Relaxed structures: I4/mmm Sr2ZnN2(110) on Fd-3m Ge(111)

2 cells of Sr2ZnN2(110) on 5 of Ge(111), with [1-11] along [1-21]; the film is strained by +3.9% and −3.9% in the plane and +0.1% along its normal. The learned potential PET-MAD placed the film on the substrate, for up to three pairs of terminations. DFT then relaxed up to 6 Å on each side of the interface, with the rest of the substrate held and the rest of the film rigid, and the same atoms of each slab alone.

The interface (70 Ge, 5 H, 36 N, 36 Sr and 18 Zn atoms), relaxed in r2SCAN+rVV10:
165
Lattice="0 6.9296 0 -10.002 -3.4648 0 0 0 60.48" pbc="T T F"
H -7.991 -2.309 7.22
H -9.992 1.156 7.22
H -5.991 1.156 7.22
H -1.99 1.156 7.22
H -3.99 4.621 7.22
Ge -7.993 -2.308 8.761
Ge -9.993 1.157 8.761
Ge -5.992 1.157 8.761
Ge -1.992 1.157 8.761
Ge -3.992 4.622 8.761
Ge -9.994 -1.153 9.541
Ge -5.993 -1.153 9.541
Ge -7.994 2.312 9.541
Ge -3.993 2.312 9.541
Ge -1.992 5.776 9.541
Ge -9.995 -1.154 11.986
Ge -5.994 -1.154 11.986
Ge -7.994 2.31 11.986
Ge -3.993 2.311 11.986
Ge -1.993 5.775 11.986
Ge -7.995 0 12.808
Ge -3.994 0 12.808
Ge -9.995 3.465 12.808
Ge -5.994 3.465 12.808
Ge -1.993 3.465 12.808
Ge -8.002 0 15.257
Ge -4.001 0 15.257
Ge 0 0 15.257
Ge -6.001 3.465 15.257
Ge -2 3.465 15.257
Ge -8.002 -2.31 16.073
Ge -6.001 1.155 16.073
Ge -2 1.155 16.073
Ge -4.001 4.62 16.073
Ge 0 4.62 16.073
Ge -8.002 -2.31 18.523
Ge -6.001 1.155 18.523
Ge -2 1.155 18.523
Ge -4.001 4.62 18.523
Ge 0 4.62 18.523
Ge -6.001 -1.155 19.34
Ge -8.002 2.31 19.34
Ge -4.001 2.31 19.34
Ge 0 2.31 19.34
Ge -2 5.775 19.34
Ge -6.001 -1.155 21.79
Ge -8.002 2.31 21.79
Ge -4.001 2.31 21.79
Ge 0 2.31 21.79
Ge -2 5.775 21.79
Ge -8.002 0 22.607
Ge -4.001 0 22.607
Ge 0 0 22.607
Ge -6.001 3.465 22.607
Ge -2 3.465 22.607
Ge -1.984 3.454 25.015
Ge -7.981 -0.014 25.105
Ge -4.035 0.042 25.058
Ge -6.035 3.429 25.061
Ge -0.028 6.905 25.065
Ge -3.998 4.621 25.683
Ge -8.037 -2.349 25.884
Ge -2.017 1.174 25.87
Ge -0.005 4.583 25.889
Ge -6.003 1.164 26.04
Ge -3.904 4.736 28.049
Ge -7.927 -2.441 28.331
Ge -1.951 1.19 28.32
Ge -0.093 4.554 28.342
Ge -5.871 1.111 28.576
Ge -5.877 -1.37 29.132
Ge -2.071 5.866 29.202
Ge -9.907 -1.303 29.271
Ge -8.102 2.139 29.292
Ge -3.752 2.67 29.275
N -3.505 3.327 31.1
Zn -4.265 5.274 31.149
N -9.889 -1.512 31.209
N -8.398 1.992 31.222
Sr -0.927 4.262 31.514
Sr -7.393 -0.502 31.564
Sr -2.519 0.972 31.614
Sr -5.828 2.473 31.62
Zn -9.228 3.666 31.553
N -4.817 0.028 31.89
N -0.985 4.471 34.144
N -7.489 -0.709 34.211
Sr -8.395 1.727 34.237
Sr -0.005 2.048 34.245
N -5.973 2.84 34.202
Sr -3.391 3.406 34.225
Zn -6.773 4.508 34.17
Zn -1.628 6.212 34.189
Sr -4.994 0.279 34.299
N -2.371 0.979 34.28
N -9.917 -1.643 36.925
Sr -7.514 -0.551 36.924
N -4.916 0.09 36.925
Sr -2.513 1.182 36.924
N -8.473 1.893 36.924
Sr -5.878 2.531 36.925
Zn -9.197 3.589 36.925
N -3.472 3.625 36.924
Sr -0.877 4.263 36.925
Zn -4.196 5.321 36.925
N -7.416 -0.776 39.645
Sr -5.013 0.315 39.644
N -2.415 0.956 39.645
Sr -8.378 1.665 39.644
Sr -0.012 2.048 39.644
N -5.973 2.759 39.644
Sr -3.377 3.397 39.644
Zn -6.697 4.455 39.645
N -0.972 4.492 39.644
Zn -1.696 6.187 39.645
N -9.917 -1.643 42.365
Sr -7.514 -0.551 42.364
N -4.916 0.09 42.365
Sr -2.513 1.182 42.364
N -8.473 1.893 42.364
Sr -5.878 2.531 42.364
Zn -9.197 3.589 42.365
N -3.472 3.625 42.364
Sr -0.877 4.263 42.364
Zn -4.196 5.321 42.365
N -7.416 -0.776 45.084
Sr -5.013 0.315 45.084
N -2.415 0.956 45.084
Sr -8.378 1.665 45.084
Sr -0.012 2.048 45.084
N -5.973 2.759 45.084
Sr -3.377 3.397 45.084
Zn -6.697 4.455 45.085
N -0.972 4.492 45.084
Zn -1.696 6.187 45.085
N -9.917 -1.643 47.804
Sr -7.514 -0.551 47.804
N -4.916 0.09 47.804
Sr -2.513 1.182 47.804
N -8.473 1.893 47.804
Sr -5.878 2.531 47.804
Zn -9.197 3.589 47.804
N -3.472 3.625 47.804
Sr -0.877 4.263 47.804
Zn -4.196 5.321 47.804
N -7.442 -0.793 50.538
Sr -5.017 0.306 50.495
N -2.441 0.94 50.538
Sr -8.378 1.684 50.495
Sr -0.016 2.038 50.495
N -5.955 2.778 50.536
Sr -3.377 3.417 50.495
Zn -6.697 4.458 50.539
N -0.953 4.51 50.536
Zn -1.696 6.19 50.539
N -9.942 -1.663 53.126
N -4.941 0.069 53.126
N -8.457 1.912 53.126
N -3.456 3.645 53.126
Sr -7.553 -0.493 53.176
Sr -2.551 1.24 53.176
Sr -5.841 2.482 53.179
Zn -9.197 3.592 53.22
Sr -0.841 4.214 53.179
Zn -4.196 5.324 53.22

The strained slab of I4/mmm Sr2ZnN2(110) alone (36 N, 36 Sr and 18 Zn atoms), relaxed in r2SCAN+rVV10:
90
Lattice="0 6.9296 0 -10.002 -3.4648 0 0 0 35.84" pbc="T T F"
Sr -7.569 -0.547 7.102
Sr -2.568 1.186 7.103
Sr -5.862 2.424 7.099
Zn -9.217 3.537 7.072
Sr -0.861 4.157 7.1
Zn -4.216 5.269 7.073
N -9.96 -1.711 7.163
N -4.959 0.021 7.163
N -8.474 1.855 7.162
N -3.473 3.588 7.162
Zn -6.716 4.404 9.746
Zn -1.715 6.136 9.746
N -7.452 -0.841 9.754
Sr -5.031 0.248 9.785
N -2.451 0.891 9.754
Sr -8.402 1.633 9.785
Sr -0.029 1.98 9.785
N -5.981 2.719 9.754
Sr -3.402 3.366 9.785
N -0.979 4.452 9.753
N -9.937 -1.696 12.482
Sr -7.534 -0.604 12.481
N -4.936 0.037 12.482
Sr -2.533 1.129 12.481
N -8.493 1.84 12.481
Sr -5.898 2.478 12.481
Zn -9.217 3.536 12.482
N -3.492 3.573 12.481
Sr -0.897 4.21 12.481
Zn -4.216 5.268 12.482
N -7.436 -0.829 15.201
Sr -5.034 0.262 15.201
N -2.435 0.903 15.201
Sr -8.399 1.612 15.201
Sr -0.033 1.995 15.201
N -5.993 2.706 15.201
Sr -3.398 3.344 15.201
Zn -6.717 4.402 15.202
N -0.992 4.439 15.201
Zn -1.716 6.135 15.202
N -9.937 -1.696 17.921
Sr -7.534 -0.604 17.921
N -4.936 0.037 17.921
Sr -2.533 1.129 17.921
N -8.493 1.84 17.921
Sr -5.898 2.478 17.921
Zn -9.217 3.536 17.922
N -3.492 3.573 17.921
Sr -0.897 4.21 17.921
Zn -4.216 5.268 17.922
N -7.436 -0.829 20.641
Sr -5.034 0.262 20.64
N -2.435 0.903 20.641
Sr -8.399 1.612 20.641
Sr -0.033 1.995 20.64
N -5.993 2.706 20.641
Sr -3.398 3.344 20.641
Zn -6.717 4.402 20.642
N -0.992 4.439 20.641
Zn -1.716 6.135 20.642
N -9.937 -1.696 23.361
Sr -7.534 -0.604 23.36
N -4.936 0.037 23.361
Sr -2.533 1.129 23.36
N -8.493 1.84 23.361
Sr -5.898 2.478 23.361
Zn -9.217 3.536 23.361
N -3.492 3.573 23.361
Sr -0.897 4.21 23.361
Zn -4.216 5.268 23.361
N -7.462 -0.845 26.095
Sr -5.038 0.253 26.052
N -2.461 0.887 26.095
Sr -8.398 1.631 26.052
Sr -0.037 1.985 26.052
N -5.975 2.725 26.093
Sr -3.397 3.364 26.052
Zn -6.717 4.405 26.096
N -0.974 4.457 26.093
Zn -1.716 6.138 26.096
N -9.962 -1.716 28.683
Sr -7.573 -0.545 28.733
N -4.961 0.017 28.683
Sr -2.572 1.187 28.733
N -8.477 1.859 28.683
Sr -5.862 2.429 28.736
N -3.476 3.592 28.683
Sr -0.861 4.161 28.736
Zn -9.217 3.539 28.777
Zn -4.216 5.271 28.777
